Relaxed structures: Im-3m Li(110) on I4/mmm MoSi2(101)

14 cells of Li(110) on 9 of MoSi2(101), with [1-15] along [1-5-1]; the film is strained by +1.6% and +0.2% in the plane and −0.4% along its normal. The learned potential PET-MAD placed the film on the substrate, for up to three pairs of terminations. DFT then relaxed up to 6 Å on each side of the interface, with the rest of the substrate held and the rest of the film rigid, and the same atoms of each slab alone.

The interface (Li70Mo36Si72), relaxed in r2SCAN+rVV10:
178
Lattice="-7.9947 -4.2231 0 4.7969 -12.6693 0 0 0 34.56" pbc="T T F"
Si -1.599 -13.816 6.509
Si 1.599 -13.816 6.509
Si -3.197 -9.593 6.509
Si 0.001 -9.593 6.509
Si 3.198 -9.593 6.509
Si -4.796 -5.37 6.509
Si -1.599 -5.37 6.509
Si 1.599 -5.37 6.509
Si 0 -1.147 6.509
Mo -3.196 -12.027 7.406
Mo 0.002 -12.027 7.406
Mo 3.2 -12.027 7.406
Mo -4.795 -7.804 7.406
Mo -1.597 -7.804 7.406
Mo 1.6 -7.804 7.406
Mo -6.394 -3.581 7.406
Mo -3.196 -3.581 7.406
Mo 0.002 -3.581 7.406
Si -3.196 -14.482 8.312
Si 0.002 -14.482 8.312
Si -4.795 -10.259 8.312
Si -1.597 -10.259 8.312
Si 1.601 -10.259 8.312
Si -6.394 -6.036 8.312
Si -3.196 -6.036 8.312
Si 0.002 -6.036 8.312
Si -1.597 -1.813 8.312
Si -3.198 -16.888 9.285
Si -4.796 -12.665 9.285
Si -1.599 -12.665 9.285
Si 1.599 -12.665 9.285
Si -6.396 -8.442 9.285
Si -3.198 -8.442 9.285
Si 0 -8.442 9.285
Si -4.796 -4.218 9.285
Si -1.599 -4.218 9.285
Mo -1.599 -15.097 10.306
Mo -3.198 -10.874 10.306
Mo 0 -10.874 10.306
Mo 3.198 -10.874 10.306
Mo -4.797 -6.651 10.306
Mo -1.599 -6.651 10.306
Mo 1.599 -6.651 10.306
Mo -3.198 -2.428 10.306
Mo 0 -2.428 10.306
Si -3.198 -13.294 11.277
Si 0 -13.294 11.277
Si 3.198 -13.294 11.277
Si -4.797 -9.071 11.277
Si -1.599 -9.071 11.277
Si 1.599 -9.071 11.277
Si -6.396 -4.848 11.277
Si -3.198 -4.848 11.277
Si 0 -4.848 11.277
Si -3.198 -15.695 12.26
Si -4.803 -11.472 12.259
Si -1.602 -11.47 12.259
Si 1.598 -11.471 12.26
Si -6.396 -7.248 12.26
Si -3.198 -7.25 12.261
Si -0.003 -7.25 12.261
Si -4.799 -3.026 12.259
Si -1.602 -3.024 12.258
Mo -1.6 -13.897 13.231
Mo 1.598 -13.893 13.236
Mo -3.202 -9.671 13.241
Mo -0.001 -9.67 13.242
Mo 3.197 -9.672 13.241
Mo -1.6 -5.452 13.234
Mo 1.598 -5.451 13.238
Mo -4.794 -5.449 13.241
Mo 0.002 -1.222 13.238
Si -3.207 -12.096 14.243
Si 0.003 -12.098 14.241
Si -3.203 -3.651 14.244
Si 0.001 -3.647 14.237
Si 3.204 -12.103 14.251
Si -4.791 -7.876 14.252
Si -1.596 -7.88 14.257
Si 1.595 -7.88 14.254
Si -6.388 -3.656 14.25
Si -3.186 -14.504 15.2
Si 0.007 -14.502 15.219
Si -4.81 -10.281 15.22
Si -1.618 -10.28 15.218
Si 1.6 -10.283 15.22
Si -6.386 -6.057 15.228
Si -3.188 -6.056 15.218
Si -0.002 -6.06 15.215
Si -1.607 -1.833 15.219
Mo -1.601 -12.714 16.114
Mo -1.597 -4.265 16.115
Mo 1.596 -4.26 16.135
Mo 1.613 -12.712 16.157
Mo -3.194 -8.505 16.177
Mo 0.001 -8.515 16.18
Mo 3.189 -8.512 16.164
Mo -4.797 -4.273 16.169
Mo 0.016 -0.064 16.172
Si -0.036 -10.988 16.993
Si 3.26 -10.964 17.016
Si -4.75 -6.744 17.048
Si -0.026 -2.533 17.026
Si -1.602 -15.143 17.056
Si -3.268 -10.979 17.068
Si -1.586 -6.712 17.079
Si 1.559 -6.709 17.073
Si -3.222 -2.511 17.084
Li 0.135 -13.171 18.514
Li -1.673 -9.696 18.523
Li -4.974 -9.203 18.491
Li -6.387 -5.467 18.534
Li -2.988 -4.785 18.464
Li -0.009 -4.839 18.471
Li -1.64 -0.996 18.497
Li -2.747 -13.126 18.588
Li 1.583 -10.124 18.696
Li 2.887 -7.765 19.007
Li -3.222 -15.748 19.068
Li -0.018 -7.585 19.051
Li -3.115 -7.335 19.112
Li -4.987 -3.163 19.067
Li 0.363 -2.911 20.942
Li -0.843 -11.352 21.016
Li -2.708 -2.429 21.084
Li 2.102 -12.065 21.184
Li -3.726 -10.712 21.163
Li 1.273 -6.018 21.221
Li -1.752 -5.487 21.226
Li -0.976 -14.365 21.332
Li -3.89 -13.799 21.324
Li -4.769 -4.933 21.311
Li 1.245 -8.974 21.434
Li -4.708 -7.81 21.406
Li -1.664 -8.387 21.452
Li -7.711 -4.285 21.478
Li -1.88 -15.677 23.696
Li 0.633 -13.264 23.696
Li -2.336 -12.661 23.696
Li 3.146 -10.851 23.696
Li 0.176 -10.247 23.696
Li -2.793 -9.644 23.696
Li -5.763 -9.041 23.696
Li 2.689 -7.834 23.696
Li -0.281 -7.231 23.696
Li -3.25 -6.628 23.696
Li -6.22 -6.024 23.696
Li -0.738 -4.214 23.696
Li -3.707 -3.611 23.696
Li -1.194 -1.198 23.696
Li -0.616 -14.474 26.106
Li -3.585 -13.871 26.106
Li 1.897 -12.061 26.106
Li -1.073 -11.457 26.106
Li -4.042 -10.854 26.106
Li 1.44 -9.044 26.106
Li -1.529 -8.441 26.106
Li -4.499 -7.838 26.106
Li 0.983 -6.028 26.106
Li -1.986 -5.424 26.106
Li -4.956 -4.821 26.106
Li -7.925 -4.218 26.106
Li 0.526 -3.011 26.106
Li -2.443 -2.408 26.106
Li -1.881 -15.672 28.464
Li 0.631 -13.259 28.464
Li -2.338 -12.655 28.464
Li 3.144 -10.846 28.464
Li 0.175 -10.242 28.464
Li -2.795 -9.639 28.464
Li -5.764 -9.036 28.464
Li 2.687 -7.829 28.464
Li -0.282 -7.226 28.464
Li -3.252 -6.622 28.464
Li -6.221 -6.019 28.464
Li -0.739 -4.209 28.464
Li -3.709 -3.606 28.464
Li -1.196 -1.193 28.464

The strained slab of Im-3m Li(110) alone (Li70), relaxed in r2SCAN+rVV10:
70
Lattice="-7.9947 -4.2231 0 4.7969 -12.6693 0 0 0 23.04" pbc="T T F"
Li -1.895 -15.741 6.755
Li 0.618 -13.328 6.755
Li -2.352 -12.725 6.755
Li 3.13 -10.915 6.755
Li 0.161 -10.311 6.755
Li -2.808 -9.708 6.755
Li -5.778 -9.105 6.755
Li 2.674 -7.898 6.755
Li -0.296 -7.295 6.755
Li -3.265 -6.691 6.755
Li -6.235 -6.088 6.755
Li -0.753 -4.278 6.755
Li -3.722 -3.675 6.755
Li -1.21 -1.262 6.755
Li -0.631 -14.541 9.111
Li -3.6 -13.938 9.111
Li 1.882 -12.128 9.111
Li -1.088 -11.525 9.111
Li -4.057 -10.922 9.111
Li 1.425 -9.112 9.111
Li -1.544 -8.508 9.111
Li -4.514 -7.905 9.111
Li 0.968 -6.095 9.111
Li -2.001 -5.492 9.111
Li -4.971 -4.889 9.111
Li -7.94 -4.285 9.111
Li 0.511 -3.079 9.111
Li -2.458 -2.475 9.111
Li -1.892 -15.748 11.517
Li 0.62 -13.334 11.517
Li -2.349 -12.731 11.517
Li 3.133 -10.921 11.517
Li 0.164 -10.318 11.517
Li -2.806 -9.715 11.517
Li -5.775 -9.111 11.517
Li 2.676 -7.905 11.517
Li -0.293 -7.301 11.517
Li -3.263 -6.698 11.517
Li -6.232 -6.095 11.517
Li -0.75 -4.285 11.517
Li -3.72 -3.682 11.517
Li -1.207 -1.268 11.517
Li -0.628 -14.544 13.927
Li -3.598 -13.941 13.927
Li 1.884 -12.131 13.927
Li -1.085 -11.528 13.927
Li -4.055 -10.925 13.927
Li 1.427 -9.115 13.927
Li -1.542 -8.511 13.927
Li -4.511 -7.908 13.927
Li 0.971 -6.098 13.927
Li -1.999 -5.495 13.927
Li -4.968 -4.892 13.927
Li -7.938 -4.288 13.927
Li 0.514 -3.082 13.927
Li -2.456 -2.478 13.927
Li -1.894 -15.742 16.285
Li 0.619 -13.329 16.285
Li -2.351 -12.726 16.285
Li 3.131 -10.916 16.285
Li 0.162 -10.313 16.285
Li -2.807 -9.71 16.285
Li -5.777 -9.106 16.285
Li 2.675 -7.9 16.285
Li -0.295 -7.296 16.285
Li -3.264 -6.693 16.285
Li -6.234 -6.09 16.285
Li -0.752 -4.28 16.285
Li -3.721 -3.676 16.285
Li -1.208 -1.263 16.285
